Relaxed structures: Fm-3m Co2FeAl(111) on I4/mmm WSi2(110)

4 cells of Co2FeAl(111) on 3 of WSi2(110), with [1-10] along [001]; the film is strained by −1.7% and −2.3% in the plane and +2.2% along its normal. The learned potential PET-MAD placed the film on the substrate, for up to three pairs of terminations. DFT then relaxed up to 6 Å on each side of the interface, with the rest of the substrate held and the rest of the film rigid, and the same atoms of each slab alone.

The interface (16 Al, 32 Co, 16 Fe, 36 Si and 18 W atoms), relaxed in r2SCAN+rVV10:
118
Lattice="-6.7392 3.917 0 -0.0454 -7.834 0 0 0 40.32" pbc="T T F"
Si -1.142 -7.191 7.301
Si -5.687 -4.552 7.301
Si -1.179 -4.552 7.301
Si -3.374 -3.274 7.301
Si -3.411 -0.635 7.301
Si -5.605 0.643 7.301
W -3.412 -5.875 7.46
W -5.643 -1.958 7.46
W -1.135 -1.958 7.46
Si -2.292 -6.527 9.585
Si -4.537 -5.221 9.583
Si -4.523 -2.61 9.585
Si -0.015 -2.61 9.585
Si -6.768 -1.304 9.583
Si -2.26 -1.304 9.583
W -6.783 -3.915 9.658
W -2.275 -3.915 9.658
W -4.507 0.002 9.658
Si -1.162 -4.565 11.862
Si -3.392 -3.269 11.862
W -5.646 -1.958 11.862
W -1.138 -1.958 11.862
Si -3.393 -0.648 11.862
Si -5.623 0.648 11.862
Si -1.115 0.648 11.862
W -3.37 1.958 11.862
Si -5.624 3.269 11.862
W -2.28 -3.923 14.111
Si -4.539 -2.606 14.112
Si -0.018 -2.608 14.138
Si -6.758 -1.317 14.112
Si -2.258 -1.306 14.138
W -4.509 -0.002 14.134
W 0 0 14.127
Si -2.254 1.301 14.133
Si -4.493 2.602 14.133
Si -1.129 -4.585 16.31
Si -3.425 -3.25 16.31
W -5.648 -1.96 16.377
W -1.131 -1.946 16.383
Si -1.122 0.634 16.436
W -3.394 1.917 16.39
Si -5.633 3.256 16.437
Si -3.405 -0.654 16.479
Si -5.622 0.635 16.479
W -2.294 -3.946 18.369
Si -2.267 -6.436 18.682
Si -4.471 -5.155 18.682
Si -0.075 -5.204 18.674
W -6.778 -3.906 18.681
Si -0.116 -2.708 18.723
Si -4.485 -2.641 18.675
Si -2.296 -1.441 18.724
W -4.519 -0.017 18.819
Fe -2.099 0.003 20.516
Fe -5.699 2.096 20.515
Fe -5.689 -2.029 20.578
Fe -2.197 -3.776 20.713
Co -3.381 -5.816 20.893
Co -3.394 -1.868 21.114
Co -6.685 0.044 21.113
Co -6.76 -3.873 21.36
Al -1.159 -5.807 22.033
Al -4.475 -3.88 22.032
Al -4.455 0.094 21.951
Al -1.111 -1.91 22.09
Co -5.607 -1.889 22.907
Co -2.233 0.068 22.894
Co -5.577 2.011 22.893
Co -2.245 -3.86 22.992
Fe -3.384 -5.82 23.719
Fe -3.366 -1.889 23.72
Fe -6.716 0.058 23.719
Fe -6.749 -3.854 23.776
Co -1.128 -5.812 24.534
Co -4.492 -3.856 24.533
Co -1.104 -1.898 24.548
Co -4.472 0.063 24.508
Al -2.24 -3.854 25.413
Al -5.608 -1.891 25.39
Al -2.222 0.064 25.384
Al -5.584 2.018 25.384
Co -3.377 -5.81 26.193
Co -6.746 -3.852 26.193
Co -3.354 -1.893 26.193
Co -6.724 0.066 26.193
Fe -1.123 -5.81 27.025
Fe -4.493 -3.852 27.025
Fe -1.1 -1.893 27.025
Fe -4.47 0.066 27.025
Co -2.239 -3.852 27.858
Co -5.608 -1.893 27.858
Co -2.216 0.066 27.858
Co -5.585 2.024 27.858
Al -3.377 -5.81 28.69
Al -6.746 -3.852 28.69
Al -3.354 -1.893 28.69
Al -6.724 0.066 28.69
Co -1.123 -5.81 29.523
Co -4.493 -3.852 29.523
Co -1.1 -1.893 29.523
Co -4.47 0.066 29.523
Fe -2.239 -3.852 30.356
Fe -5.608 -1.893 30.356
Fe -2.216 0.066 30.356
Fe -5.585 2.024 30.356
Co -3.377 -5.81 31.188
Co -6.746 -3.852 31.188
Co -3.354 -1.893 31.188
Co -6.724 0.066 31.188
Al -1.123 -5.81 32.021
Al -4.493 -3.852 32.021
Al -1.1 -1.893 32.021
Al -4.47 0.066 32.021
Co -2.239 -3.852 32.853
Co -5.608 -1.893 32.853
Co -2.216 0.066 32.853
Co -5.585 2.024 32.853

The strained slab of Fm-3m Co2FeAl(111) alone (16 Al, 32 Co and 16 Fe atoms), relaxed in r2SCAN+rVV10:
64
Lattice="-6.7392 3.917 0 -0.0454 -7.834 0 0 0 25.6" pbc="T T F"
Fe -2.266 -3.886 6.727
Fe -5.635 -1.928 6.727
Fe -2.243 0.031 6.727
Fe -5.612 1.989 6.727
Co -3.402 -5.843 7.457
Co -6.771 -3.885 7.457
Co -3.379 -1.926 7.457
Co -6.749 0.032 7.457
Al -1.146 -5.841 8.242
Al -4.516 -3.882 8.242
Al -1.124 -1.924 8.242
Al -4.493 0.035 8.242
Co -2.26 -3.881 9.084
Co -5.63 -1.922 9.084
Co -2.237 0.036 9.084
Co -5.607 1.995 9.084
Fe -3.397 -5.838 9.937
Fe -6.767 -3.879 9.937
Fe -3.375 -1.921 9.937
Fe -6.744 0.038 9.937
Co -1.142 -5.836 10.731
Co -4.512 -3.878 10.731
Co -1.12 -1.919 10.731
Co -4.489 0.039 10.731
Al -2.256 -3.876 11.575
Al -5.626 -1.918 11.575
Al -2.234 0.041 11.575
Al -5.603 2 11.575
Co -3.393 -5.832 12.384
Co -6.763 -3.874 12.384
Co -3.37 -1.915 12.384
Co -6.74 0.043 12.384
Fe -1.139 -5.832 13.216
Fe -4.509 -3.874 13.216
Fe -1.117 -1.915 13.216
Fe -4.486 0.043 13.216
Co -2.255 -3.874 14.049
Co -5.624 -1.915 14.049
Co -2.232 0.044 14.049
Co -5.602 2.002 14.049
Al -3.393 -5.832 14.882
Al -6.763 -3.874 14.882
Al -3.37 -1.915 14.882
Al -6.74 0.043 14.882
Co -1.139 -5.832 15.714
Co -4.509 -3.874 15.714
Co -1.117 -1.915 15.714
Co -4.486 0.043 15.714
Fe -2.255 -3.874 16.547
Fe -5.624 -1.915 16.547
Fe -2.232 0.044 16.547
Fe -5.602 2.002 16.547
Co -3.393 -5.832 17.379
Co -6.763 -3.874 17.379
Co -3.37 -1.915 17.379
Co -6.74 0.043 17.379
Al -1.139 -5.832 18.212
Al -4.509 -3.874 18.212
Al -1.117 -1.915 18.212
Al -4.486 0.043 18.212
Co -2.255 -3.874 19.044
Co -5.624 -1.915 19.044
Co -2.232 0.044 19.044
Co -5.602 2.002 19.044

The interface (16 Al, 32 Co, 16 Fe, 36 Si and 18 W atoms), relaxed in r2SCAN+rVV10:
118
Lattice="-6.7392 3.917 0 -0.0454 -7.834 0 0 0 40.32" pbc="T T F"
Si -1.142 -7.191 7.354
Si -5.687 -4.552 7.355
Si -1.179 -4.552 7.355
Si -3.374 -3.274 7.354
Si -3.411 -0.635 7.355
Si -5.605 0.643 7.354
W -3.412 -5.875 7.513
W -5.643 -1.958 7.513
W -1.135 -1.958 7.513
Si -2.292 -6.527 9.638
Si -4.537 -5.221 9.637
Si -4.523 -2.61 9.638
Si -0.015 -2.61 9.638
Si -6.768 -1.304 9.637
Si -2.26 -1.304 9.637
W -6.783 -3.915 9.712
W -2.275 -3.915 9.712
W -4.507 0.002 9.712
Si -1.162 -4.565 11.916
Si -3.392 -3.269 11.916
W -5.646 -1.958 11.916
W -1.138 -1.958 11.916
Si -3.393 -0.648 11.916
Si -5.623 0.648 11.916
Si -1.115 0.648 11.916
W -3.37 1.958 11.916
Si -5.624 3.269 11.916
W -2.276 -3.917 14.182
Si -4.523 -2.607 14.191
Si -0.024 -2.616 14.189
Si -6.765 -1.304 14.191
Si -2.261 -1.316 14.189
W -4.507 0.002 14.18
W -0.004 -0.007 14.165
Si -2.26 1.313 14.162
Si -4.479 2.603 14.163
Si -1.191 -7.165 16.364
W -3.411 -5.869 16.423
Si -5.636 -4.581 16.365
W -5.643 -1.952 16.427
Si -1.17 -4.564 16.539
Si -3.387 -3.276 16.539
W -1.154 -1.986 16.455
Si -3.394 -0.661 16.487
Si -5.634 0.641 16.487
W -6.782 -3.912 18.455
W -4.49 0.031 18.686
Si -2.223 1.266 18.695
Si -4.539 2.612 18.696
Si -0.044 -5.324 18.759
Si -4.604 -2.674 18.76
Si -2.182 -1.204 18.777
Si -6.705 1.425 18.777
W -2.293 -3.947 18.87
Co -3.431 -1.914 20.447
Co -6.704 -0.012 20.446
Co -3.386 1.928 20.496
Co -0.012 -0.026 20.714
Fe -1.157 -5.87 21.179
Fe -4.524 -3.913 21.179
Fe -1.149 -1.979 21.16
Fe -4.503 0.005 21.305
Co -2.274 -3.916 21.89
Co -5.653 -1.974 22.008
Co -2.226 0.002 22.009
Co -5.632 1.982 22.01
Al -0.023 -3.911 22.849
Al -3.384 -1.958 22.85
Al -3.409 -5.869 22.872
Al -6.779 -3.911 23.014
Co -1.162 -5.853 23.668
Co -4.506 -3.909 23.668
Co -1.142 -1.969 23.665
Co -4.503 0.003 23.71
Fe -2.269 -3.909 24.496
Fe -5.637 -1.948 24.498
Fe -2.251 0.006 24.502
Fe -5.615 1.962 24.502
Co -3.406 -5.865 25.321
Co -3.383 -1.951 25.316
Co -6.756 0.009 25.316
Co -6.777 -3.909 25.361
Al -1.152 -5.864 26.147
Al -4.521 -3.906 26.147
Al -1.129 -1.947 26.147
Al -4.499 0.011 26.147
Co -2.267 -3.906 26.979
Co -5.637 -1.947 26.979
Co -2.245 0.011 26.979
Co -5.614 1.97 26.979
Fe -3.406 -5.864 27.812
Fe -6.775 -3.906 27.812
Fe -3.383 -1.947 27.812
Fe -6.753 0.011 27.812
Co -1.152 -5.864 28.644
Co -4.521 -3.906 28.644
Co -1.129 -1.947 28.644
Co -4.499 0.011 28.644
Al -2.267 -3.906 29.477
Al -5.637 -1.947 29.477
Al -2.245 0.011 29.477
Al -5.614 1.97 29.477
Co -3.406 -5.864 30.31
Co -6.775 -3.906 30.31
Co -3.383 -1.947 30.31
Co -6.753 0.011 30.31
Fe -1.152 -5.864 31.142
Fe -4.521 -3.906 31.142
Fe -1.129 -1.947 31.142
Fe -4.499 0.011 31.142
Co -2.267 -3.906 31.975
Co -5.637 -1.947 31.975
Co -2.245 0.011 31.975
Co -5.614 1.97 31.975
Al -3.406 -5.864 32.807
Al -6.775 -3.906 32.807
Al -3.383 -1.947 32.807
Al -6.753 0.011 32.807

The strained slab of Fm-3m Co2FeAl(111) alone (16 Al, 32 Co and 16 Fe atoms), relaxed in r2SCAN+rVV10:
64
Lattice="-6.7392 3.917 0 -0.0454 -7.834 0 0 0 25.6" pbc="T T F"
Co -0.043 -3.959 6.669
Co -3.413 -2.001 6.669
Co -0.021 -0.042 6.669
Co -3.39 1.916 6.669
Fe -1.18 -5.915 7.525
Fe -4.55 -3.957 7.525
Fe -1.157 -1.998 7.525
Fe -4.527 -0.04 7.525
Co -2.295 -3.955 8.183
Co -5.664 -1.996 8.183
Co -2.272 -0.038 8.183
Co -5.641 1.921 8.183
Al -0.039 -3.953 9.094
Al -3.409 -1.994 9.094
Al -0.017 -0.036 9.094
Al -3.386 1.922 9.094
Co -1.176 -5.909 9.917
Co -4.546 -3.951 9.917
Co -1.153 -1.992 9.917
Co -4.523 -0.034 9.917
Fe -2.29 -3.95 10.743
Fe -5.66 -1.991 10.743
Fe -2.268 -0.033 10.743
Fe -5.637 1.926 10.743
Co -0.035 -3.948 11.552
Co -3.405 -1.99 11.552
Co -0.013 -0.031 11.552
Co -3.382 1.927 11.552
Al -1.172 -5.904 12.384
Al -4.542 -3.945 12.384
Al -1.149 -1.987 12.384
Al -4.519 -0.028 12.384
Co -2.287 -3.945 13.216
Co -5.657 -1.987 13.216
Co -2.265 -0.028 13.216
Co -5.635 1.93 13.216
Fe -0.034 -3.945 14.049
Fe -3.403 -1.987 14.049
Fe -0.011 -0.028 14.049
Fe -3.381 1.93 14.049
Co -1.172 -5.904 14.882
Co -4.542 -3.945 14.882
Co -1.149 -1.987 14.882
Co -4.519 -0.028 14.882
Al -2.287 -3.945 15.714
Al -5.657 -1.987 15.714
Al -2.265 -0.028 15.714
Al -5.635 1.93 15.714
Co -0.034 -3.945 16.547
Co -3.403 -1.987 16.547
Co -0.011 -0.028 16.547
Co -3.381 1.93 16.547
Fe -1.172 -5.904 17.379
Fe -4.542 -3.945 17.379
Fe -1.149 -1.987 17.379
Fe -4.519 -0.028 17.379
Co -2.287 -3.945 18.212
Co -5.657 -1.987 18.212
Co -2.265 -0.028 18.212
Co -5.635 1.93 18.212
Al -0.034 -3.945 19.044
Al -3.403 -1.987 19.044
Al -0.011 -0.028 19.044
Al -3.381 1.93 19.044
